Relaxed structures from a DFT study of one Xe atom in amorphous sp²-bonded BN

They can include metastable forms, forms that only their symmetry keeps from distorting, and reference structures, such as a clean host or a free molecule. Many lattices were held, and may come from another functional. Learned potentials proposed many of the starting structures, and made any amorphous part.

A cell of the film with one added Xe (66 B, 66 N and 1 Xe atoms), relaxed in r2SCAN+rVV10:
133
Lattice="10.7095 0.0371 0.2202 0.0365 11.1966 -0.1122 0.2202 -0.1127 10.8775" pbc="T T T"
N 5.88 3.206 0.137
N 2.15 4.322 0.091
N 4.495 5.296 0.067
N 3.965 1.578 0.271
N 2.656 7.035 0.331
N 6.762 0.832 0.375
B 6.981 2.295 0.458
B 9.269 7.483 0.504
B 9.735 3.053 0.59
B 5.692 4.58 0.615
B 3.441 8.208 0.551
N 8.194 2.955 0.814
N 5.877 9.725 0.816
N 10.273 1.621 0.881
B 3.522 5.99 0.922
B 9.832 9.802 0.854
N 10.131 8.402 1.22
B 6.617 10.969 1.233
B 2.261 3.549 1.288
N 8.51 6.443 1.275
B 0.682 1.548 1.501
B 3.799 1.922 1.661
B 5.583 8.567 1.706
N 6.472 5.025 1.786
B 7.131 6.357 1.808
N 4.191 8.183 1.798
N 3.589 3.376 1.892
N 9.733 4.175 1.885
B 9.587 5.687 1.914
N 1.165 2.879 1.98
B 8.363 3.521 2.064
N 9.661 10.576 2.078
N 1.195 0.358 2.18
N 3.62 5.793 2.376
N 6.482 7.556 2.436
B 0.139 3.718 2.501
B 10.735 7.911 2.5
N 7.243 11.057 2.572
B 4.085 4.425 2.701
N 10.582 6.453 2.676
N 3.631 1.017 2.759
B 3.729 7.159 2.805
B 8.449 10.292 2.809
B 10.73 11 2.87
B 2.417 0.284 2.988
B 6.428 4.12 3.013
N 7.635 3.379 3.33
N 0.971 8.507 3.252
N 5.169 4.011 3.647
B 0.384 5.775 3.659
N 0.17 4.346 3.769
B 5.972 7.672 3.823
B 6.817 0.508 3.905
B 1.13 9.855 3.867
B 4.329 1.272 4.04
N 8.549 9.422 3.968
N 2.385 10.61 4.029
B 1.769 7.577 4.074
N 3.201 7.623 4.108
N 6.104 9.054 4.313
N 10.669 10.719 4.344
N 5.426 0.34 4.377
B 8.166 2.605 4.504
N 1.12 6.458 4.709
N 5.328 6.746 4.745
B 5.216 10.123 4.693
N 7.891 1.224 4.794
B 7.471 8.901 4.767
B 9.455 10.117 4.826
B 4.572 3.57 4.917
N 3.83 2.33 4.971
B 4.05 7.327 5.18
B 10.322 4.106 5.256
B 3.017 10.812 5.325
N 8.979 3.423 5.517
B 5.72 5.598 5.49
N 4.115 9.92 5.577
N 7.162 5.583 5.803
B 1.394 5.626 5.901
N 4.658 4.568 5.978
B 8.454 0.648 6.128
N 0.368 4.658 6.08
N 7.792 8.208 6.056
N 8.865 10.429 6.141
B 3.104 1.987 6.201
B 7.934 4.437 6.245
N 2.738 0.593 6.489
B 7.601 6.858 6.571
N 3.764 7.696 6.577
B 3.789 9.124 6.725
B 3.418 4.445 6.788
N 2.472 5.613 6.948
B 8.412 9.253 6.907
B 9.158 2.884 7.142
N 8.71 1.488 7.23
N 3.003 3.039 7.215
Xe 5.885 1.744 7.313
B 2.94 6.934 7.46
N 8.2 4.072 7.566
B 10.74 4.389 7.654
B 3.063 0.06 7.829
N 10.488 3.027 7.87
N 8.05 6.619 7.935
N 3.291 9.797 7.915
B 8.684 5.318 8.098
N 8.72 8.987 8.325
N 10.082 5.416 8.431
B 3.312 2.475 8.531
B 8.744 0.959 8.557
N 2.656 7.524 8.782
B 8.701 7.628 8.758
N 3.273 1.025 8.878
N 7.838 11.108 8.879
B 3.276 8.859 9.055
B 10.377 2.677 9.241
B 8.832 10.077 9.294
N 4.106 3.306 9.43
N 9.671 1.428 9.526
B 10.46 6.255 9.473
N 5.358 10.881 9.617
B 6.704 0.161 9.915
N 1.018 5.879 9.889
N 9.503 7.258 9.931
B 4.174 0.609 9.962
B 2.169 6.778 9.952
N 10.735 3.538 10.338
B 3.722 4.358 10.298
B 1.083 4.505 10.3
N 3.892 9.072 10.386
B 4.843 2.616 10.494
N 9.697 10.367 10.486
B 5.126 9.835 10.576
B 9.92 0.659 10.722

A cell of the film with one added Xe (66 B, 66 N and 1 Xe atoms), relaxed in r2SCAN+rVV10:
133
Lattice="10.7095 0.0371 0.2202 0.0365 11.1966 -0.1122 0.2202 -0.1127 10.8775" pbc="T T T"
N 2.153 4.214 0.064
N 4.454 5.234 0.144
N 5.896 3.22 0.19
N 3.951 1.629 0.284
N 2.677 7.021 0.338
N 6.725 0.853 0.366
B 9.354 7.534 0.382
B 6.992 2.304 0.471
B 9.735 3.064 0.542
B 5.703 4.594 0.641
B 3.374 8.24 0.605
N 10.29 1.636 0.814
N 8.21 2.954 0.816
B 9.812 9.864 0.843
N 5.763 9.811 0.898
B 3.521 5.987 0.966
N 8.536 6.51 1.122
N 10.136 8.47 1.189
B 2.238 3.532 1.316
B 6.54 11.038 1.257
B 0.673 1.559 1.47
B 3.79 1.949 1.689
N 6.531 5.098 1.744
B 7.167 6.442 1.721
B 5.533 8.62 1.748
N 9.749 4.251 1.789
B 9.585 5.754 1.827
N 4.141 8.207 1.852
N 1.121 2.886 2.004
N 3.553 3.386 1.966
B 8.376 3.604 2.024
N 1.202 0.368 2.15
N 9.641 10.652 2.06
N 3.59 5.809 2.411
N 6.504 7.61 2.387
B 0.095 3.763 2.462
B 10.684 7.968 2.503
N 7.162 0.007 2.682
B 4.072 4.447 2.734
N 10.518 6.513 2.672
N 3.627 1.031 2.777
B 3.67 7.175 2.845
B 8.417 10.463 2.79
B 10.725 11.053 2.851
B 2.41 0.294 2.986
B 6.466 4.226 2.983
N 7.672 3.498 3.305
N 0.884 8.544 3.308
N 5.216 4.092 3.625
B 0.277 5.804 3.664
B 5.976 7.715 3.775
B 6.75 0.593 3.927
B 1.089 9.906 3.885
B 4.343 1.297 4.048
N 10.75 4.418 3.954
N 8.504 9.66 3.989
N 2.368 10.625 4.03
B 1.675 7.583 4.119
N 3.108 7.615 4.139
N 6.089 9.102 4.22
N 10.667 10.838 4.335
N 5.383 0.337 4.421
B 8.106 2.71 4.493
N 1.03 6.445 4.742
N 5.297 6.819 4.702
B 7.445 9.061 4.718
B 5.185 10.118 4.683
N 7.745 1.362 4.812
B 9.42 10.345 4.841
B 4.699 3.631 4.917
N 3.968 2.391 4.971
B 10.334 4.04 5.247
B 4.01 7.357 5.178
B 3.041 10.822 5.306
N 8.925 3.475 5.534
B 5.775 5.716 5.464
N 4.095 9.876 5.563
N 7.232 5.761 5.726
B 1.431 5.553 5.868
N 0.528 4.447 6.026
N 4.794 4.629 5.987
N 7.803 8.419 6.007
B 8.199 0.813 6.191
B 3.258 2.023 6.187
B 7.951 4.589 6.204
N 8.835 10.674 6.158
B 7.795 7.024 6.412
N 2.865 0.634 6.456
N 3.759 7.702 6.588
B 3.783 9.124 6.739
B 3.535 4.485 6.765
N 2.524 5.609 6.898
B 8.457 9.433 6.867
B 8.941 2.954 7.16
N 3.163 3.073 7.189
N 8.196 1.674 7.332
N 8.166 4.255 7.543
B 2.937 6.939 7.455
B 10.805 4.242 7.583
N 8.522 6.772 7.622
B 3.162 0.092 7.801
N 10.316 2.942 7.807
B 8.894 5.424 7.933
N 3.3 9.818 7.924
N 8.907 9.118 8.234
N 10.271 5.353 8.34
B 3.463 2.509 8.487
B 8.467 1.042 8.594
B 9.047 7.743 8.568
N 3.392 1.075 8.823
N 2.653 7.535 8.789
N 7.72 11.058 8.878
B 3.223 8.898 9.084
B 10.242 2.667 9.194
Xe 6.053 7.201 9.262
B 8.83 10.135 9.26
N 4.22 3.332 9.405
B 10.605 6.204 9.384
N 9.478 1.462 9.515
N 5.297 10.874 9.658
N 9.703 7.286 9.795
B 6.636 0.13 9.945
N 1.107 5.805 9.863
B 4.178 0.654 9.973
B 2.213 6.748 9.95
B 1.108 4.423 10.249
N 10.708 3.517 10.258
B 3.727 4.312 10.315
B 4.877 2.633 10.514
N 3.75 9.153 10.465
N 9.655 10.412 10.475
B 9.855 0.69 10.688
B 5.007 9.891 10.661
